Relaxed structures from a DFT study of these cases:
- bis(ethylbenzene)molybdenum adsorbed on a full inhibitor layer of trimethoxy(propyl)silane (bound by Si(nPr)(OMe)3 → SiC5H13O2* + CH2O* + ½ H2; 2.0 per nm²) on bare W(110)
- the reaction Mo(PhEt)2 → C16H19Mo* + H* (by C-H scission; Mo(PhEt)2 = bis(ethylbenzene)molybdenum) at a full inhibitor layer of trimethoxy(propyl)silane (bound by Si(nPr)(OMe)3 → SiC5H13O2* + CH2O* + ½ H2; 2.0 per nm²) on bare W(110)
- the reaction [CH2O]* + Mo(PhEt)2 → [CH2O]Mo(PhEt)* + PhEt (Mo(PhEt)2 = bis(ethylbenzene)molybdenum) at a full inhibitor layer of trimethoxy(propyl)silane (bound by Si(nPr)(OMe)3 → SiC5H13O2* + CH2O* + ½ H2; 2.0 per nm²) on bare W(110)
- bis(ethylbenzene)molybdenum adsorbed on a full inhibitor layer of trimethoxy(propyl)silane (bound by Si(nPr)(OMe)3 → SiC5H13O2* + CH2O* + ½ H2; 2.0 per nm²), less one molecule per cell, on bare W(110)
- the reaction Mo(PhEt)2 → C16H19Mo* + H* (by C-H scission; Mo(PhEt)2 = bis(ethylbenzene)molybdenum) at a full inhibitor layer of trimethoxy(propyl)silane (bound by Si(nPr)(OMe)3 → SiC5H13O2* + CH2O* + ½ H2; 2.0 per nm²), less one molecule per cell, on bare W(110)

They can include metastable forms and reference structures, such as a clean host or a free molecule. Learned potentials proposed many of the starting structures, and made any amorphous part.

A slab (C28H50MoO6Si2W84), relaxed in r2SCAN+rVV10 with the first 42 atoms held:
171
Lattice="12.9382 0 0 -5.9863 11.47 0 0 0 30" pbc="T T F"
W 3.862 0.273 6
W 11.586 0.819 6
W 6.373 1.365 6
W 1.159 1.912 6
W 8.883 2.458 6
W 3.669 3.004 6
W -1.545 3.55 6
W 6.179 4.096 6
W 0.965 4.643 6
W 8.69 5.189 6
W 3.476 5.735 6
W -1.738 6.281 6
W 5.986 6.827 6
W 0.772 7.374 6
W 8.497 7.92 6
W 3.283 8.466 6
W -1.931 9.012 6
W 5.793 9.558 6
W 0.579 10.104 6
W -4.635 10.651 6
W 3.09 11.197 6
W 0 0 8.235
W 7.724 0.546 8.235
W 2.51 1.092 8.235
W 10.235 1.639 8.235
W 5.021 2.185 8.235
W -0.193 2.731 8.235
W 7.531 3.277 8.235
W 2.317 3.823 8.235
W 10.042 4.37 8.235
W 4.828 4.916 8.235
W -0.386 5.462 8.235
W 7.338 6.008 8.235
W 2.124 6.554 8.235
W -3.09 7.101 8.235
W 4.635 7.647 8.235
W -0.579 8.193 8.235
W 7.145 8.739 8.235
W 1.931 9.285 8.235
W -3.283 9.832 8.235
W 4.441 10.378 8.235
W -0.772 10.924 8.235
W 6.017 6.819 10.444
W 5.762 9.562 10.43
W 3.855 0.261 10.494
W 11.586 0.837 10.454
W 6.371 1.375 10.472
W 1.176 1.935 10.483
W 8.891 2.473 10.478
W 3.681 2.994 10.477
W -1.522 3.548 10.504
W 6.174 4.112 10.479
W 0.971 4.638 10.485
W 8.683 5.201 10.477
W 3.482 5.723 10.514
W -1.726 6.28 10.457
W 0.802 7.345 10.471
W 8.503 7.929 10.493
W 3.255 8.465 10.451
W -1.936 9.01 10.484
W 0.569 10.101 10.465
W -4.644 10.655 10.455
W 3.083 11.208 10.464
W 12.92 0.005 12.562
W 7.654 0.542 12.573
W 4.643 7.655 12.623
W -0.52 8.15 12.585
W 7.079 8.824 12.617
W 4.469 10.375 12.56
W 2.447 1.048 12.664
W 10.229 1.642 12.743
W 5.038 2.153 12.655
W -0.21 2.691 12.72
W 7.552 3.356 12.734
W 10.026 4.412 12.652
W 4.85 4.951 12.655
W 7.364 6.042 12.674
W 2.162 6.581 12.723
W -3.012 7.11 12.689
W 1.954 9.324 12.696
W -3.371 9.823 12.73
W -0.801 10.93 12.653
W 2.352 3.856 12.784
W -0.385 5.452 12.81
O 8.512 7.038 14.277
C -1.764 8.67 14.324
O -1.951 10.08 14.309
C 8.329 1.739 14.426
C 0.634 4.031 14.446
C 8.271 8.451 14.422
H 9.961 4.808 14.46
H 7.656 0.824 14.579
H 1.77 4.371 14.576
H -0.655 8.458 14.581
H 10.107 0.486 14.714
H 7.184 8.578 14.725
Si 3.332 2.632 14.818
C -0.303 5.167 14.834
Si 3.678 8.037 14.835
O 2.624 1.053 14.914
C 9.711 1.494 14.942
H 0.642 1.834 14.89
O 4.958 2.127 14.942
H 6.638 3.086 14.915
O 2.524 9.361 14.87
C 7.721 2.97 14.96
Mo 11.081 3.511 15.099
C 0.252 2.798 15.194
O 2.595 6.757 15.17
H -2.306 8.23 15.154
H -4.114 8.862 15.27
H 5.061 0.143 15.562
H 5.682 10.057 15.608
H -4.849 11.282 15.591
C 2.075 0.255 15.949
C 5.309 1.141 15.922
H 6.805 5.14 15.938
H 0.807 9.914 15.869
C 8.334 3.67 16.012
C 1.892 9.965 15.995
H 6.376 1.227 16.121
C -0.871 5.27 16.14
H -2.508 6.62 16.091
H 0.884 7.435 16.109
H 2.196 11.012 16.065
H 4.175 5.205 16.23
H 8.394 5.77 16.228
H -3.215 10.922 16.2
C 10.096 1.942 16.25
C 1.764 6.826 16.318
H 5.532 7.583 16.322
H -0.969 7.373 16.435
C 4.705 8.302 16.418
C -0.178 2.935 16.536
C 7.723 4.949 16.503
C 3.096 3.371 16.554
H 2.116 3.838 16.643
H 1.45 5.824 16.593
C 5.274 9.714 16.57
C 9.459 3.142 16.689
C -1.581 6.499 16.659
H 1.876 0.864 16.834
H 4.766 1.345 16.848
H 4.462 10.411 16.809
H 10.648 1.301 16.927
H 5.159 3.908 16.871
C 4.174 4.377 16.946
H 2.183 9.454 16.914
C -0.702 4.152 17.005
H -0.19 2.067 17.187
H 2.313 7.257 17.159
H 3.087 2.554 17.289
H 4.177 8.022 17.338
H 7.202 9.168 17.395
C 6.352 9.811 17.644
H 9.701 3.537 17.668
H 6.727 10.833 17.755
H -1.079 4.19 18.018
C 7.453 4.994 18.006
C -1.898 6.517 18.147
H 6.796 4.182 18.322
H 6.973 5.938 18.271
C 3.965 4.904 18.363
H -2.569 5.707 18.436
H -2.392 7.454 18.41
H 2.948 5.286 18.487
H 8.37 4.923 18.592
H 4.659 5.71 18.606
H 5.97 9.487 18.616
H -0.991 6.436 18.752
H 4.104 4.108 19.1
